Relaxed structures: R-3m NaLuS2(0001) on Fm-3m CaS(100)

6 cells of NaLuS2(0001) on 5 of CaS(100), with [11-20] along [011]; the film is strained by +4.0% and +0.1% in the plane and −1.3% along its normal. The learned potential PET-MAD placed the film on the substrate, for up to three pairs of terminations. DFT then relaxed up to 6 Å on each side of the interface, with the rest of the substrate held and the rest of the film rigid, and the same atoms of each slab alone.

The interface (35 Ca, 18 Lu, 18 Na and 71 S atoms), relaxed in r2SCAN+rVV10:
142
Lattice="4.0193 0 0 0 20.0965 0 0 0 51.2" pbc="T T F"
S 2.013 2.008 6.556
Ca 0.003 4.017 6.637
S 2.013 6.027 6.556
Ca 0.003 8.036 6.637
S 2.013 10.046 6.556
Ca 0.003 12.055 6.637
S 2.013 14.066 6.556
Ca 0.003 16.074 6.637
S 2.013 18.085 6.556
Ca 0.003 20.094 6.637
S 0.001 -0.001 9.43
Ca 2.012 2.009 9.396
S 0.001 4.019 9.43
Ca 2.012 6.028 9.396
S 0.001 8.038 9.43
Ca 2.012 10.048 9.396
S 0.001 12.057 9.43
Ca 2.012 14.067 9.396
S 0.001 16.076 9.43
Ca 2.012 18.086 9.396
Ca 0 0 12.253
S 2.01 2.01 12.253
Ca 0 4.019 12.253
S 2.01 6.029 12.253
Ca 0 8.039 12.253
S 2.01 10.048 12.253
Ca 0 12.058 12.253
S 2.01 14.068 12.253
Ca 0 16.077 12.253
S 2.01 18.087 12.253
S 0 0 15.095
Ca 2.01 2.01 15.095
S 0 4.019 15.095
Ca 2.01 6.029 15.095
S 0 8.039 15.095
Ca 2.01 10.048 15.095
S 0 12.058 15.095
Ca 2.01 14.068 15.095
S 0 16.077 15.095
Ca 2.01 18.087 15.095
Ca 0 0 17.937
S 2.01 2.01 17.937
Ca 0 4.019 17.937
S 2.01 6.029 17.937
Ca 0 8.039 17.937
S 2.01 10.048 17.937
Ca 0 12.058 17.937
S 2.01 14.068 17.937
Ca 0 16.077 17.937
S 2.01 18.087 17.937
S 4.017 4.011 20.746
S 4.016 16.077 20.715
Ca 2.007 1.993 20.794
Ca 2.008 6.047 20.759
S 4.017 8.046 20.769
Ca 2.007 10.058 20.787
S 4.017 12.061 20.812
Ca 2.007 14.038 20.774
Ca 2.007 18.101 20.788
S 4.017 20.09 20.841
Ca 4.014 16.024 23.419
Ca 4.016 4.096 23.495
S 2.006 2.029 23.628
S 2.006 6.032 23.557
Ca 4.015 7.987 23.597
S 2.006 10.05 23.586
S 2.005 14.111 23.612
S 2.005 18.015 23.642
Ca 4.015 12.118 23.721
Ca 4.016 20.06 23.757
Na 1.995 16.444 26.072
Na 1.992 2.758 26.208
Na 1.992 9.628 26.167
S 4.001 8.45 27.391
S 1.99 11.89 27.434
S 4.002 15.261 27.406
S 1.989 5.087 27.512
S 4.001 1.738 27.561
S 1.99 18.603 27.571
Lu 1.99 7.334 28.881
Lu 4 10.783 28.888
Lu 1.991 14.11 28.862
Lu 1.991 0.664 29.032
Lu 3.999 4.049 28.965
Lu 4.001 17.487 28.958
S 1.99 9.633 30.302
S 4 13.018 30.316
S 1.99 2.943 30.428
S 3.999 6.321 30.363
S 1.991 16.317 30.371
S 4 19.686 30.464
Na 3.998 1.837 32.165
Na 1.989 5.186 32.165
Na 3.998 8.535 32.165
Na 1.989 11.885 32.165
Na 3.998 15.234 32.165
Na 1.989 18.584 32.165
S 1.988 0.708 33.944
S 3.997 4.057 33.944
S 1.988 7.407 33.944
S 3.997 10.756 33.944
S 1.988 14.105 33.944
S 3.997 17.455 33.944
Lu 1.99 2.953 35.392
Lu 3.999 6.302 35.392
Lu 1.99 9.652 35.392
Lu 3.999 13.001 35.392
Lu 1.99 16.351 35.392
Lu 3.999 19.7 35.392
S 3.998 1.847 36.839
S 1.989 5.197 36.839
S 3.998 8.546 36.839
S 1.989 11.895 36.839
S 3.998 15.245 36.839
S 1.989 18.594 36.839
Na 1.989 0.72 38.618
Na 3.998 4.069 38.618
Na 1.989 7.419 38.618
Na 3.998 10.768 38.618
Na 1.989 14.118 38.618
Na 3.998 17.467 38.618
S 1.988 2.974 40.389
S 3.998 6.289 40.383
S 1.988 9.673 40.389
S 3.998 12.988 40.383
S 1.988 16.371 40.389
S 3.998 19.687 40.383
Lu 3.995 1.831 41.829
Lu 3.995 8.53 41.829
Lu 3.995 15.229 41.829
Lu 1.986 5.226 41.853
Lu 1.986 11.925 41.853
Lu 1.986 18.624 41.853
S 1.99 0.752 43.28
S 3.998 4.1 43.328
S 1.99 7.451 43.28
S 3.998 10.799 43.328
S 1.99 14.15 43.28
S 3.998 17.498 43.328
Na 1.989 2.986 44.669
Na 1.989 9.685 44.669
Na 1.989 16.384 44.669

The strained slab of R-3m NaLuS2(0001) alone (18 Lu, 18 Na and 36 S atoms), relaxed in r2SCAN+rVV10:
72
Lattice="4.0193 0 0 0 20.0965 0 0 0 32" pbc="T T F"
Na 1.983 2.91 6.716
Na 1.983 9.609 6.717
Na 1.983 16.308 6.716
S 3.993 1.799 8.071
S 1.983 5.146 8.119
S 3.993 8.498 8.072
S 1.983 11.845 8.12
S 3.993 15.197 8.072
S 1.984 18.543 8.12
Lu 1.984 0.668 9.531
Lu 1.983 7.367 9.531
Lu 1.983 14.065 9.532
Lu 3.993 4.07 9.555
Lu 3.993 10.769 9.556
Lu 3.993 17.468 9.556
S 1.983 2.926 10.986
S 3.993 6.311 10.991
S 1.983 9.624 10.987
S 3.993 13.01 10.992
S 1.983 16.323 10.987
S 3.993 19.709 10.991
Na 3.994 1.836 12.773
Na 1.984 5.185 12.773
Na 3.994 8.535 12.773
Na 1.984 11.884 12.773
Na 3.994 15.233 12.773
Na 1.984 18.583 12.773
S 1.983 0.707 14.552
S 3.993 4.056 14.552
S 1.983 7.406 14.552
S 3.993 10.755 14.552
S 1.983 14.104 14.552
S 3.993 17.454 14.552
Lu 1.985 2.952 16
Lu 3.995 6.302 16
Lu 1.985 9.651 16
Lu 3.995 13 16
Lu 1.985 16.35 16
Lu 3.995 19.699 16
S 3.994 1.846 17.447
S 1.984 5.196 17.447
S 3.994 8.545 17.447
S 1.984 11.895 17.447
S 3.994 15.244 17.447
S 1.984 18.593 17.447
Na 1.984 0.719 19.226
Na 3.994 4.069 19.226
Na 1.984 7.418 19.226
Na 3.994 10.768 19.226
Na 1.984 14.117 19.226
Na 3.994 17.466 19.226
S 1.984 2.973 20.997
S 3.993 6.288 20.991
S 1.984 9.672 20.997
S 3.993 12.987 20.991
S 1.984 16.371 20.997
S 3.993 19.686 20.991
Lu 3.991 1.83 22.437
Lu 3.991 8.529 22.437
Lu 3.991 15.228 22.437
Lu 1.982 5.226 22.461
Lu 1.982 11.925 22.461
Lu 1.982 18.623 22.461
S 1.986 0.751 23.888
S 3.994 4.099 23.936
S 1.986 7.45 23.888
S 3.994 10.798 23.936
S 1.986 14.149 23.888
S 3.994 17.497 23.936
Na 1.984 2.986 25.277
Na 1.984 9.684 25.277
Na 1.984 16.383 25.277
